Relaxed structures: bilayer GaGeSe

The layers stand free in vacuum.

One layer alone (2 Ga, 2 Ge and 2 Se atoms), relaxed in r2SCAN+rVV10:
6
Lattice="3.863 0 0 -1.9315 3.3454 0 0 0 34.56" pbc="T T F"
Se 0 2.23 18.912
Ga 1.931 1.115 20.011
Ge 1.931 1.115 22.432
Ge 0 0 23.303
Ga 0 0 25.724
Se 0 2.23 26.824
